Relaxed structures: Ta3Sn on amorphous HfO2

The learned potential PET-MAD made the oxide and the electrode by melting and quenching. DFT then relaxed the atoms toward forces of 0.1 eV/Å.

A periodic stack of oxide and electrode (Hf42O84Sn15Ta45), relaxed in r2SCAN:
186
Lattice="10.5 0 0 0 10.5 0 0 0 26.6035" pbc="T T T"
Hf 3.923 5.561 0.102
O 8.875 2.915 0.156
Hf 5.426 0.016 0.32
O 6.982 9.058 0.835
O 1.202 2.021 0.868
Hf 6.907 6.907 1.002
O 0.104 7.567 1.143
O 5.546 5.532 1.536
O 8.961 0.585 1.613
O 3.337 4.124 1.576
O 0.561 4.524 1.551
O 3.152 6.705 1.649
O 4.552 9.365 1.732
O 1.823 9.697 1.726
Hf 10.332 9.477 1.954
O 6.046 0.976 2.104
O 8.473 6.263 2.27
Hf 1.87 3.085 2.49
Hf 10.423 6.088 2.567
Hf 3.097 8.51 2.742
O 6.487 7.581 2.941
Hf 6.844 9.54 2.899
Hf 4.224 5.3 3.046
O 8.812 8.713 3.131
O 2.861 1.528 3.379
Hf 9.051 1.694 3.385
O 1.134 7.464 3.541
Hf 4.859 1.523 3.62
O 0.006 0.138 3.667
O 0.224 2.895 3.717
O 5.192 3.574 3.652
O 2.472 4.516 3.999
O 4.099 7.057 4.082
O 7.949 3.207 4.177
O 5.225 10.097 4.189
O 7.815 0.408 4.28
Hf 8.036 7 4.292
O 9.578 5.488 4.41
O 2.436 9.444 4.573
Hf 1.436 0.776 5.023
O 6.478 5.861 5.075
O 7.28 8.715 5.27
Hf 6.29 3.762 5.392
O 5.657 1.776 5.513
Hf 9.592 3.707 5.545
O 9.691 7.905 5.515
Hf 1.245 7.999 5.469
O 9.81 1.582 5.561
Hf 9.094 9.895 5.618
O 2.399 2.264 5.922
Hf 2.475 4.231 5.981
Hf 4.633 6.786 6.002
Hf 6 10.146 6.076
O 4.495 4.635 6.196
O 2.541 6.565 6.165
O 0.613 9.856 6.261
O 0.604 4.377 6.563
O 4.839 8.655 6.551
O 7.871 3.749 6.773
O 7.858 10.393 7.215
Sn 4.727 0.719 8.714
Sn 6.314 6.594 8.688
Sn 0.496 1.478 8.793
Ta 7.549 4.005 8.781
Ta 7.58 0.21 9.209
Sn 3.089 7.172 9.195
Sn 9.856 5.408 9.417
Sn 3.367 3.046 9.59
Ta 2.209 9.813 9.983
Ta 8.13 8.127 10.326
Ta 5.496 8.909 10.4
Ta 8.997 2.552 10.634
Ta 9.859 10.309 10.838
Ta 6.078 2.675 10.879
Ta 4.753 5.392 10.946
Ta 0.48 7.62 10.896
Ta 1.933 5.093 11.2
Ta 7.496 5.401 11.275
Ta 1.401 2.01 11.514
Ta 4.075 0.585 11.598
Ta 3.33 7.818 11.935
Ta 7.331 0.15 12.252
Ta 9.972 4.69 12.314
Ta 3.719 3.135 12.533
Ta 1.385 9.669 12.621
Ta 6.265 7.483 12.762
Ta 9.036 8.473 12.983
Sn 7.859 3.059 13.203
Ta 10.154 1.411 13.389
Ta 5.728 4.706 13.484
Ta 3.311 5.787 13.704
Ta 0.657 6.675 13.671
Sn 4.807 9.529 13.819
Ta 1.443 3.686 13.964
Ta 5.593 1.673 14.224
Ta 2.558 1.045 14.435
Ta 8.047 6.184 14.385
Sn 2.376 8.281 15.177
Ta 10.377 9.795 15.154
Ta 9.675 4.207 15.299
Ta 8.235 1.264 15.356
Ta 7.188 9.183 15.402
Ta 3.913 3.511 15.474
Ta 5.214 6.757 15.624
Ta 6.763 3.908 15.908
Ta 1.811 5.54 16.285
Ta 10.119 7.385 16.274
Ta 0.472 1.959 16.386
Ta 4.177 10.081 16.485
Sn 7.565 6.598 17.233
Ta 6.134 1.194 17.384
Ta 1.248 9.969 17.486
Sn 2.928 1.877 17.738
Ta 8.988 10.341 17.733
Sn 8.578 2.751 17.802
Sn 4.703 4.888 17.852
Ta 10.002 5.167 17.978
Sn 3.44 7.641 17.972
Ta 6.035 8.87 18.004
Sn 0.678 7.611 18.964
O 5.934 1.721 19.449
O 8.645 10.347 19.771
O 0.048 4.66 19.928
Hf 4.468 2.958 20.05
O 6.235 8.896 19.991
Hf 6.78 0.241 20.535
O 7.824 6.45 20.505
Hf 1.407 3.3 20.589
O 3.081 4.441 20.584
O 5.029 6.712 20.64
Hf 10.361 10.4 20.802
O 0.034 1.885 21.022
O 3.043 1.881 20.997
O 1.794 9.901 21.23
Hf 9.495 5.91 21.277
O 5.591 4.003 21.391
Hf 6.562 7.559 21.574
O 9.996 8.438 21.577
O 7.531 1.538 21.943
Hf 4.205 5.556 21.948
O 5.205 0.329 22.026
O 8.895 4.057 22.033
Hf 1.492 8.072 22.224
Hf 3.262 0.319 22.339
O 2.449 6.341 22.445
O 7.31 9.418 22.399
Hf 7.074 3.387 22.544
O 1.184 3.518 22.569
O 9.886 0.249 22.786
O 0.083 6.184 23.002
O 8.165 6.964 22.991
O 3.258 8.882 22.986
Hf 9.999 2.312 23.101
O 5.246 6.986 23.195
Hf 9.124 8.832 23.489
O 3.625 4.293 23.554
Hf 6.684 0.505 23.761
O 5.647 2.344 23.865
Hf 1.632 5.065 23.931
O 0.704 8.641 23.935
O 2.738 1.161 24.089
O 7.225 4.626 24.099
O 8.186 2.204 24.217
O 10.09 4.01 24.431
Hf 8.946 5.834 24.567
Hf 4.234 8.072 24.637
O 8.21 10.107 24.778
Hf 3.907 2.768 24.851
O 5.351 9.804 24.893
O 0.21 1.637 25.134
O 2.773 6.582 25.2
O 9.297 7.704 25.229
O 2.247 3.828 25.593
O 0.42 5.784 25.664
Hf 7.109 3.505 25.761
O 2.592 9.108 25.75
Hf 0.841 7.814 25.861
O 5.119 3.918 26.044
Hf 1.883 0.477 26.099
O 6.816 1.341 26.106
O 5.245 7.064 26.133
Hf 8.962 0.894 26.152
Hf 0.291 3.591 26.341
O 7.845 5.453 26.324
O 3.792 1.226 26.46
O 0.024 9.908 26.465

A periodic stack of oxide and electrode (Hf42O84Sn15Ta45), relaxed in r2SCAN:
186
Lattice="10.5 0 0 0 10.5 0 0 0 26.8856" pbc="T T T"
O 0.076 1.105 0.146
O 5.972 8.753 0.128
O 8.539 7.918 0.213
Hf 6.925 0.047 0.349
O 3.943 1.12 0.439
O 6.565 1.994 0.609
O 0.381 5.756 0.809
Hf 1.861 7.295 0.777
O 3.233 3.28 1.45
O 8.941 3.358 1.629
O 3.551 6.454 1.614
O 2.986 8.941 1.621
O 8.619 10.249 1.558
O 5.477 4.135 1.698
O 6.321 6.764 1.776
Hf 4.877 8.259 1.829
O 1.693 0.655 1.928
O 0.537 8.272 1.972
Hf 9.972 1.459 2.07
Hf 9.061 8.299 2.161
O 5.883 10.026 2.182
Hf 6.999 3.031 2.448
Hf 3.562 1.523 2.47
Hf 10.115 4.851 2.469
O 8.717 6.335 2.594
Hf 3.659 4.784 2.734
O 0.474 3.008 3.005
O 8.111 1.538 3.316
O 5.511 1.791 3.292
O 1.674 5.352 3.254
Hf 1.528 9.502 3.309
Hf 6.817 6.453 3.742
O 7.71 8.509 3.734
O 0.03 0.315 3.823
Hf 6.754 0.11 3.931
O 7.538 4.428 3.893
O 5.205 7.943 3.85
O 3.171 0.07 3.981
O 3.088 2.888 4.033
O 4.948 5.322 4.229
O 10.381 8.184 4.274
O 2.46 8.045 4.551
O 10.2 5.176 4.651
Hf 1.214 3.498 4.814
Hf 1.165 6.567 5.142
O 8.282 10.317 5.33
O 5.313 10.406 5.343
O 9.714 2.92 5.496
O 8.014 6.597 5.49
Hf 4.203 8.64 5.484
Hf 9.928 0.952 5.739
Hf 3.505 1.212 5.731
Hf 8.951 8.415 5.65
O 1.48 1.685 5.763
Hf 8.38 4.512 5.771
O 2.294 4.99 5.798
Hf 4.591 4.83 6.28
O 4.614 2.76 6.381
O 6.525 4.666 6.436
O 4.341 6.944 6.559
O 0.029 7.293 6.702
O 2.976 9.866 6.662
O 10.274 9.828 6.934
Sn 7.792 1.818 7.901
Ta 1.168 8.582 8.2
Sn 6.422 9.202 8.229
Ta 4.985 2.235 8.353
Sn 10.02 4.211 8.531
Ta 9.341 6.957 8.535
Sn 2.179 2.507 8.633
Ta 3.979 7.224 8.592
Ta 3.585 10.337 8.602
Ta 9.155 9.898 8.854
Sn 6.732 5.646 9.359
Ta 3.976 4.507 9.552
Ta 1.6 6.259 9.808
Ta 1.015 0.351 9.975
Ta 6.819 0.798 10.417
Ta 9.284 2.056 10.409
Ta 7.633 7.946 10.759
Ta 10.393 8.265 10.914
Ta 6.13 3.437 11.039
Ta 2.492 8.798 11.006
Ta 5.007 9.44 10.971
Ta 3.546 1.512 11.085
Ta 1.168 3.482 11.06
Ta 9.401 5.401 11.053
Ta 4.556 6.775 11.144
Ta 8.724 10.23 12.271
Sn 3.617 4.354 12.384
Ta 0.876 0.986 12.483
Ta 6.822 5.632 12.615
Ta 8.063 2.787 12.742
Ta 1.479 6.589 12.741
Ta 5.572 1.161 13.043
Ta 9.028 7.137 13.235
Ta 6.462 8.695 13.169
Ta 0.132 4.195 13.49
Ta 3.389 10.003 13.725
Ta 4.387 6.916 13.86
Ta 0.531 9.003 13.867
Ta 2.674 2.282 14.077
Ta 9.745 1.494 14.538
Ta 5.642 3.854 14.468
Ta 2.548 5 15.059
Ta 8.476 9.247 15.098
Ta 7.208 1.332 15.245
Ta 8.442 4.185 15.172
Ta 7.082 6.579 15.338
Ta 10.444 6.328 15.499
Ta 2.355 7.721 15.621
Ta 5.505 9.071 15.582
Ta 1.414 0.46 15.712
Ta 4.658 1.55 15.766
Sn 0.478 3.385 16.423
Sn 4.615 6.259 16.748
Sn 0.144 8.728 17.096
Sn 6.513 3.579 17.265
Sn 3.48 9.873 17.317
Sn 9.146 0.839 17.457
Sn 3.207 3.371 17.466
Sn 7.569 8.259 17.776
Sn 8.703 5.456 17.906
O 6.225 10.273 20.13
O 1.104 2.46 20.249
O 8.202 2.679 20.179
Hf 2.965 1.976 20.499
O 4.979 2.573 20.58
O 3.945 7.984 20.67
O 3.175 0.134 20.889
Hf 6.716 1.505 20.938
O 4.264 5.152 20.948
O 10.277 0.163 20.961
Hf 7.845 4.62 20.964
O 1.467 5.96 21.015
O 6.886 6.349 20.992
Hf 9.97 2.127 21.281
Hf 4.813 9.61 21.302
O 9.746 4.372 21.358
O 9.229 7.552 21.636
Hf 3.152 6.585 21.734
Hf 10.483 6.035 22.234
O 6.771 3.478 22.304
Hf 4.709 3.867 22.262
Hf 10.075 9.312 22.279
O 8.21 1.169 22.358
O 3.048 2.575 22.422
O 5.613 0.764 22.553
Hf 7.333 7.308 22.642
O 1.189 8.05 22.596
O 5.638 8.543 22.903
O 8.271 5.536 23.119
O 0.275 2.252 23.171
O 3.113 4.875 23.265
O 8.294 9.112 23.303
O 5.583 5.421 23.591
O 0.687 5.031 23.815
O 3.478 7.398 23.779
Hf 6.93 1.193 24.024
Hf 1.882 3.273 24.024
O 0.074 9.914 24.253
Hf 7.178 4.303 24.458
O 8.36 2.656 24.629
Hf 1.72 8.235 24.565
O 5.75 2.72 24.725
O 10.214 7.273 24.707
Hf 4.012 5.613 24.941
O 7.127 7.643 24.89
Hf 5.045 8.735 24.879
O 1.806 1.469 25.141
Hf 10.086 1.582 25.088
Hf 8.954 8.77 25.195
O 3.223 9.557 25.239
O 5.949 10.491 25.311
O 8.402 0.242 25.644
O 0.28 3.458 25.646
O 3.323 3.809 25.599
Hf 10.384 5.381 25.696
O 2.031 6.488 25.777
O 8.35 5.341 25.902
O 5.835 4.849 26.089
O 4.765 7.09 26.072
O 1.169 8.892 26.488
Hf 2.114 0.278 26.683
Hf 6.812 6.655 26.664
Hf 4.821 3.074 26.817

A periodic stack of oxide and electrode (Hf42O84Sn15Ta45), relaxed in r2SCAN:
186
Lattice="10.5 0 0 0 10.5 0 0 0 26.6791" pbc="T T T"
O 5.747 0.772 0.129
O 0.913 0.606 0.211
Hf 2.666 9.993 0.215
Hf 0.509 4.571 0.422
Hf 6.13 9.314 0.685
O 6.668 4.992 0.908
O 4.154 5.873 0.897
O 9.301 5.77 0.996
O 7.611 2.312 1.192
O 1.551 6.282 1.207
O 7.169 7.594 1.305
Hf 9.732 1.17 1.351
O 4.538 2.977 1.375
O 9.891 3.303 1.518
Hf 0.28 8.044 1.507
O 3.562 0.513 1.753
O 1.961 3.944 1.808
O 1.99 9.009 1.885
O 9.582 9.619 2.009
Hf 5.845 1.625 2.13
Hf 5.652 6.53 2.128
Hf 8.173 4.194 2.168
O 4.886 8.437 2.204
O 6.763 10.327 2.389
O 0.948 1.353 2.53
Hf 2.799 2.305 2.643
Hf 2.506 5.571 3.095
O 0.225 7.278 3.268
O 9.046 1.339 3.432
O 6.778 3.029 3.402
O 6.876 5.527 3.449
Hf 3.533 9.515 3.376
O 4.609 1.012 3.841
O 3.792 3.781 3.786
O 4.49 6.122 3.764
Hf 8.2 9.823 3.756
O 2.701 7.565 3.927
O 8.978 4.481 4.149
O 7.719 7.99 4.195
Hf 0.447 0.963 4.441
O 2.079 2.159 4.539
O 1.925 9.959 4.542
O 1.477 4.959 4.639
Hf 5.506 4.44 4.733
O 9.955 9.638 4.761
Hf 0.908 8.146 4.962
Hf 8.061 2.508 5.058
Hf 8.068 6.316 5.06
O 4.645 9.144 5.124
O 7.281 0.548 5.194
O 10.081 2.438 5.55
Hf 4.12 7.199 5.615
Hf 5.232 0.765 5.784
O 6.1 2.78 5.782
O 9.979 6.693 5.826
Hf 2.849 3.389 5.932
O 6.215 6.233 5.946
Hf 10.429 4.477 6.001
O 4.043 4.996 6.045
O 2.338 7.597 6.343
O 3.814 1.813 6.607
O 8.389 4.016 6.583
O 1.397 3.847 7.132
Sn 9.855 10.258 7.501
Ta 9.4 7.233 7.819
Ta 6.679 6.788 7.963
Sn 1.625 8.754 8.141
Ta 8.459 4.665 8.514
Sn 4.924 9.742 8.576
Sn 3.845 6.44 8.832
Ta 7.831 9.194 9.134
Ta 0.833 6.304 9.502
Sn 6.099 2.313 9.562
Sn 9.158 1.976 9.719
Ta 3.423 3.426 10.044
Ta 5.989 5.071 10.077
Sn 1.566 1.135 10.358
Ta 10.224 9.211 10.404
Ta 8.474 6.57 10.573
Ta 2.911 8.703 10.597
Ta 5.73 7.981 10.679
Ta 7.229 0.305 11.253
Ta 4.215 0.773 11.291
Ta 0.116 4.407 11.45
Ta 3.013 5.565 11.51
Ta 7.897 3.822 11.829
Ta 0.621 7.359 12.073
Ta 5.068 3.289 12.23
Ta 8.175 8.524 12.334
Ta 9.931 1.079 12.429
Ta 6.082 6.218 12.709
Ta 2.148 2.861 12.809
Ta 1.974 10.055 12.857
Ta 5.395 9.486 13.169
Ta 3.294 7.521 13.389
Ta 9.072 5.991 13.538
Sn 6.971 1.761 13.642
Ta 1.36 5.44 13.928
Ta 3.982 1.411 14.218
Ta 9.932 3.223 14.188
Ta 4.125 4.897 14.301
Ta 8.643 10.123 14.468
Ta 7.12 4.513 14.754
Ta 0.48 8.134 14.912
Ta 0.955 0.787 15.074
Ta 5.583 7.592 15.184
Ta 3.226 9.415 15.328
Ta 2.251 3.389 15.674
Ta 5.95 10.489 15.818
Ta 8.211 1.921 16.132
Ta 10.111 5.232 16.128
Ta 5.575 2.72 16.211
Sn 8.284 7.463 16.183
Ta 2.529 6.747 16.288
Ta 9.733 9.932 16.801
Sn 5.014 5.42 17.028
Sn 3.428 1.145 17.175
Sn 0.116 2.376 17.382
Sn 7.772 4.239 17.741
Sn 4.46 8.617 17.808
Ta 1.574 9.451 17.931
Ta 0.216 7.15 17.985
Sn 1.936 4.686 18.134
O 1.158 10.094 19.808
O 0.546 6.743 20
O 4.249 4.28 20.093
O 6.507 6.277 20.38
O 6.763 2.532 20.575
O 9.393 4.637 20.587
O 1.295 2.918 20.664
Hf 7.481 4.523 20.723
O 3.398 7.721 20.806
Hf 0.809 4.807 20.913
Hf 0.391 8.475 20.948
O 8.969 8.541 20.933
O 6.005 9.335 20.875
O 3.489 0.989 21.196
Hf 4.764 2.714 21.162
Hf 4.295 5.951 21.227
Hf 4.114 9.504 21.246
Hf 1.095 1.138 21.36
Hf 7.191 7.847 21.5
O 9.64 1.012 21.694
O 2.561 5.364 22.137
Hf 7.713 1.54 22.175
O 5.74 4.465 22.154
O 1.729 9.677 22.222
O 5.368 7.042 22.616
O 8.05 3.341 22.744
O 8.112 6.091 22.704
O 5.652 1.559 22.771
O 3.625 3.137 22.809
O 0.33 7.567 22.9
O 0.342 4.554 22.98
O 1.587 1.888 23.32
O 7.164 8.746 23.322
O 4.401 9.716 23.281
Hf 3.831 1.313 23.725
Hf 2.167 4.077 23.833
Hf 6.92 4.73 23.775
Hf 9.877 6.037 23.932
Hf 1.533 8.81 24.018
O 7.81 0.768 24.095
Hf 5.218 8.11 24.246
O 3.137 7.553 24.328
O 10.341 10.005 24.407
Hf 8.418 9.377 24.761
O 2.439 0.062 24.898
Hf 0.588 1.358 25.063
O 8.574 4.997 25.107
O 3.398 4.989 25.244
O 5.995 5.989 25.154
O 3.897 2.42 25.343
O 6.391 3.323 25.253
O 0.976 5.839 25.334
O 9.196 7.542 25.335
O 1.115 3.291 25.592
O 6.722 8.354 25.66
Hf 7.381 1.653 25.869
O 9.387 1.892 26.006
Hf 2.786 6.723 26.173
O 1.44 8.389 26.196
Hf 4.813 4.035 26.346
Hf 7.721 6.462 26.339
O 4.256 8.73 26.334
O 8.082 10.24 26.577

A periodic stack of oxide and electrode (Hf42O84Sn15Ta45), relaxed in r2SCAN:
186
Lattice="10.5 0 0 0 10.5 0 0 0 26.8892" pbc="T T T"
Hf 6.283 4.234 0.008
O 9.639 0.407 0.11
Hf 0.524 6.588 0.088
O 9.304 8.392 0.15
O 4.891 0.356 0.208
Hf 3.444 1.956 0.296
O 1.399 1.63 0.495
Hf 3.771 7.14 0.618
O 8.924 3.153 0.784
Hf 7.662 7.178 0.777
O 0.791 4.572 1.03
O 7.396 10.287 1.13
O 9.462 6.251 1.34
O 5.983 2.793 1.408
O 1.951 6.746 1.547
O 5.722 7.715 1.479
O 3.503 8.903 1.54
O 7.026 5.357 1.699
O 4.235 5.467 1.724
O 0.978 9.604 1.722
O 3.217 3.23 1.834
Hf 7.715 1.761 1.88
Hf 5.378 9.839 1.893
Hf 9.481 9.526 2.029
O 3.683 0.834 2.315
Hf 9.438 4.5 2.34
Hf 2.235 4.942 2.622
O 8.094 8.125 2.562
O 9.043 0.666 3.048
Hf 2.503 9.873 3.146
O 6.195 0.984 3.169
Hf 5.598 5.724 3.195
Hf 4.542 2.498 3.342
O 8.18 3.157 3.261
O 0.51 3.593 3.262
O 4.742 9.404 3.817
O 8.888 5.633 4.049
O 3.775 6.166 4.096
O 10.033 8.915 4.059
O 1.374 0.69 4.157
O 5.866 3.984 4.168
O 1.195 5.842 4.244
O 2.944 3.686 4.328
Hf 8.161 7.661 4.503
O 6.229 7.058 4.594
Hf 1.171 2.55 4.81
O 2.464 8.647 4.834
O 4.338 1.511 5.015
O 7.591 9.522 5.027
Hf 9.179 0.324 5.125
Hf 5.785 0.188 5.224
Hf 7.731 3.28 5.21
O 9.687 2.285 5.265
Hf 4.403 7.903 5.386
Hf 0.641 8.404 5.742
O 7.348 1.434 5.83
Hf 2.658 5.38 5.758
Hf 10.146 5.441 5.759
O 9.374 7.316 6.054
O 1.101 4.042 6.238
O 8.542 4.477 6.471
O 5.105 9.359 6.478
O 10.357 10.014 6.489
O 1.209 6.635 6.622
O 3.916 6.564 6.704
Sn 1.794 1.633 8.201
Sn 4.245 3.288 8.506
Sn 9.631 2.594 9.567
Sn 6.708 4.569 9.633
Ta 6.816 1.563 9.813
Sn 1.093 6.41 9.819
Sn 7.936 8.672 10.044
Ta 3.914 0.802 10.164
Sn 4.832 8.583 10.343
Ta 4.055 5.787 10.541
Ta 1.875 3.64 10.553
Sn 1.162 0.726 10.955
Ta 9.396 5.039 11.111
Ta 8.807 0.406 11.365
Ta 4.649 3.053 11.43
Ta 2.141 8.497 11.422
Ta 6.724 6.638 11.538
Ta 5.961 0.269 11.991
Ta 7.578 3.039 12.018
Ta 10.035 7.494 12.172
Ta 2.181 5.778 12.417
Ta 10.28 2.819 12.642
Ta 3.159 0.359 13.07
Ta 7.586 8.873 13.156
Ta 5.119 5.109 13.263
Ta 4.361 7.896 13.273
Ta 0.217 10.078 13.403
Sn 2.577 3.257 13.516
Ta 8.184 5.536 13.634
Sn 5.812 2.3 14.008
Ta 1.704 7.9 14.225
Ta 8.413 0.696 14.377
Ta 0.331 5.217 14.489
Ta 9.409 7.85 14.938
Ta 5.391 10.083 14.893
Ta 6.303 7.087 15.127
Ta 0.691 1.861 15.207
Ta 8.678 3.28 15.23
Ta 3.169 5.679 15.184
Ta 2.669 10.065 15.699
Ta 3.684 2.162 15.954
Ta 6.048 4.404 15.99
Ta 0.025 9.753 16.531
Ta 6.594 1.63 16.608
Ta 8.645 5.824 16.602
Ta 7.575 9.393 16.604
Ta 4.195 7.841 16.707
Ta 1.013 6.925 16.856
Ta 0.545 4.058 17.068
Ta 9.235 1.403 17.426
Ta 4.545 0.263 17.73
Sn 1.746 1.497 17.978
Ta 7.91 3.72 18.125
Sn 3.183 5.307 18.099
Ta 6.037 5.99 18.089
Ta 9.381 8.031 18.49
Sn 2.24 9.018 18.554
Sn 5.148 2.958 18.721
Sn 6.184 8.64 18.864
Ta 10.038 5.473 19.104
O 9.098 1.619 19.445
Hf 10.487 0.257 20.244
O 8.451 4.272 20.159
O 10.051 8.788 20.281
O 0.754 5.611 20.737
O 5.812 5.693 21.011
O 6.165 9.497 21.034
O 2.904 4.135 21.099
Hf 8.01 2.392 21.172
O 3.538 7.528 21.398
O 8.794 0.289 21.461
O 3.426 0.479 21.525
Hf 3.999 2.434 21.599
Hf 7.683 5.65 21.58
Hf 10.385 7.249 21.64
O 5.97 2.166 21.669
Hf 4.029 5.665 21.842
O 10.052 2.665 21.867
Hf 4.369 9.229 21.856
O 8.379 7.684 21.959
O 0.794 0.298 22.144
Hf 1.021 4.149 22.183
Hf 7.624 9.437 22.44
O 7.645 3.887 22.65
O 9.761 5.463 22.757
O 2.197 2.541 22.913
O 0.965 7.864 23.096
O 7.785 1.469 23.155
O 4.627 3.848 23.201
Hf 9.787 1.188 23.36
O 2.168 5.333 23.412
Hf 2.34 0.643 23.526
O 5.868 8.901 23.543
O 7.217 6.138 23.572
O 3.268 9.271 23.627
O 4.499 1.128 23.773
O 4.299 6.46 23.755
Hf 6.175 2.384 23.891
O 8.848 9.827 24.101
Hf 2.444 7.472 24.337
Hf 8.645 4.788 24.456
O 9.818 2.924 24.619
O 0.655 0.598 24.725
Hf 5.99 7.022 24.83
Hf 3.53 4.543 24.923
O 6.628 0.67 25.237
Hf 4.832 10.104 25.204
O 7.21 3.503 25.265
O 2.903 0.375 25.672
O 10.247 5.219 25.665
O 4.245 8.168 25.728
O 2.21 3.317 25.762
O 4.731 3.096 25.931
O 1.325 8.301 25.915
O 7.554 5.887 26.046
O 2.503 6.098 25.954
O 6.859 8.433 26.032
Hf 8.116 10.001 25.972
O 5.023 5.641 26.08
Hf 0.301 3.171 26.453
Hf 1.064 10.272 26.58

A periodic stack of oxide and electrode (Hf42O84Sn15Ta45), relaxed in r2SCAN:
186
Lattice="10.5 0 0 0 10.5 0 0 0 26.9344" pbc="T T T"
Hf 5.904 4.406 0.023
Hf 1.097 1.656 0.141
Hf 2.145 5.263 0.137
Hf 6.857 7.549 0.083
O 7.733 5.626 0.425
Hf 0.122 8.22 0.478
Hf 7.694 1.586 0.655
O 9.675 1.934 0.914
O 2.1 0.142 1.001
O 5.774 2.359 0.959
O 1.898 8.104 1.295
O 9.776 9.784 1.435
O 4.406 9.663 1.663
O 7.19 10.46 1.894
O 5.773 4.879 2.005
O 9.724 4.875 2.015
O 1.413 2.493 2.1
O 1.969 5.525 2.062
O 7.153 7.501 2.085
O 9.815 7.4 2.24
O 7.843 3.184 2.277
Hf 9.967 3.032 2.626
Hf 7.727 5.43 2.577
Hf 2.523 9.416 2.642
Hf 8.534 8.968 2.727
Hf 5.634 3.033 2.94
O 4.072 1.408 3.024
Hf 5.563 10.413 3.211
Hf 0.545 6.097 3.293
O 1.486 0.355 3.84
Hf 2.39 2.257 3.791
O 1.564 7.942 3.968
O 4.011 3.608 4.118
O 0.867 4.014 4.089
O 4.083 9.291 4.147
O 6.414 1.591 4.193
O 8.878 5.985 4.186
O 9.395 2.129 4.321
O 6.769 9.153 4.284
O 6.737 4.205 4.362
O 9.396 9.385 4.509
O 4.964 6.332 4.79
Hf 10.388 0.55 5.239
Hf 7.702 2.656 5.521
O 0.568 6.114 5.546
Hf 5.003 8.131 5.496
Hf 4.816 4.625 5.617
O 1.392 2.117 5.763
Hf 1.449 7.961 5.936
O 8.23 0.683 5.991
O 7.215 7.174 6.105
Hf 7.936 9.087 6.096
Hf 1.118 4.165 6.201
Hf 8.917 6.156 6.18
O 2.973 4.639 6.348
O 9.2 4.13 6.407
O 3.289 7.877 6.468
O 1.003 9.841 6.613
O 6.176 3.508 6.748
O 9.71 7.978 6.77
O 5.961 9.405 6.784
Ta 0.826 1.488 7.768
Ta 8.546 0.893 8.003
Sn 3.722 1.373 8.373
Ta 10.233 9.336 8.355
Ta 6.156 10.476 8.429
Ta 9.442 3.527 8.454
Ta 6.435 2.808 8.597
Sn 0.84 5.869 9.017
Sn 4.278 4.932 9.291
Sn 8.259 6.076 9.297
Ta 1.729 3.174 9.586
Sn 2.936 7.879 9.694
Ta 7.865 9.031 10.158
Ta 1.978 0.167 10.319
Ta 5.631 7.12 10.415
Ta 4.691 9.958 10.473
Ta 9.926 1.054 10.559
Ta 0.201 8.206 10.807
Ta 4.459 2.694 11.052
Ta 7.459 3.775 11.17
Ta 6.963 0.943 11.419
Ta 10.097 4.555 11.36
Ta 2.421 5.327 11.727
Ta 1.542 2.369 12.104
Ta 7.998 6.712 12.058
Ta 6.03 8.757 12.507
Ta 3.24 8.148 12.621
Ta 5.285 5.484 12.689
Ta 8.881 9.545 12.773
Ta 1.081 10.122 12.849
Ta 4.099 0.638 12.991
Ta 0.27 6.912 13.186
Ta 9.206 2.004 13.336
Ta 6.174 2.734 13.42
Ta 3.514 3.467 13.717
Ta 0.801 4.268 13.922
Ta 8.253 4.806 14.161
Ta 6.816 0.049 14.44
Ta 2.965 6.245 14.628
Ta 5.935 7.184 14.737
Ta 1.602 1.471 14.819
Sn 8.621 7.817 15.075
Ta 1.04 8.693 15.13
Ta 3.945 9.296 15.154
Ta 9.547 0.257 15.618
Ta 5.43 4.526 15.568
Ta 4.597 1.558 15.708
Ta 7.493 2.356 15.789
Ta 10.037 3.268 15.994
Ta 0.212 6.027 15.963
Sn 2.592 3.776 16.451
Sn 6.404 9.806 17.246
Ta 7.789 4.927 17.321
Sn 4.912 6.919 17.284
Sn 2.04 0.157 17.397
Sn 2.215 7.481 17.489
Sn 9.924 8.707 17.717
Sn 5.757 2.906 18.048
Sn 8.892 2.12 18.311
Sn 0.578 4.544 18.452
O 7.41 5.768 19.179
O 2.696 2.347 20.264
Hf 6.966 7.469 20.277
O 10.478 6.658 20.459
O 5.048 7.673 20.553
Hf 1.811 0.64 20.71
O 10.231 0.137 20.781
Hf 7.24 4.094 20.806
O 2.034 9.031 20.822
O 7.371 1.964 20.877
O 9.159 4.154 20.884
Hf 0.044 8.52 20.905
O 8.47 8.651 20.899
O 3.86 0.204 21.041
O 5.18 3.522 21.148
O 6.362 10.071 21.192
Hf 0.303 5.006 21.444
Hf 5.478 1.397 21.569
O 2.481 5.385 21.609
Hf 8.249 0.167 21.693
Hf 3.212 3.511 21.737
Hf 3.99 8.836 21.683
O 7.028 6.154 21.788
O 1.053 3.12 22.068
O 1.575 0.554 22.785
O 7.353 3.924 22.906
O 0.021 8.557 22.92
O 4.089 2.089 22.991
O 9.144 1.516 23.066
O 6.636 1.137 23.253
O 0.412 5.825 23.302
O 2.735 8.026 23.281
O 4.931 9.227 23.481
O 8.2 9.534 23.531
Hf 0.384 2.118 23.63
Hf 2.349 5.95 23.581
O 4.634 6.215 23.567
Hf 6.576 5.688 23.714
O 2.721 3.979 23.969
Hf 1.466 9.522 24.137
Hf 7.771 2.564 24.345
Hf 9.07 7.891 24.376
O 6.794 7.67 24.5
Hf 6.486 10.025 24.559
O 9.669 3.363 24.708
O 8.516 5.861 24.732
Hf 4.092 2.771 24.921
O 5.853 3.844 24.868
Hf 4.372 7.741 24.939
O 0.717 0.815 25.224
O 5.086 0.97 25.376
O 0.247 8.593 25.387
O 2.755 6.537 25.544
O 3.015 9.339 25.514
O 7.698 0.842 25.728
Hf 9.432 4.755 26.231
O 2.944 1.811 26.267
O 5.447 6.328 26.254
O 5.545 9.043 26.259
O 7.766 3.357 26.372
O 8.566 8.223 26.373
O 0.891 3.75 26.639
O 3.882 4.184 26.683
O 0.224 6.226 26.696
Hf 3.926 0.043 26.788
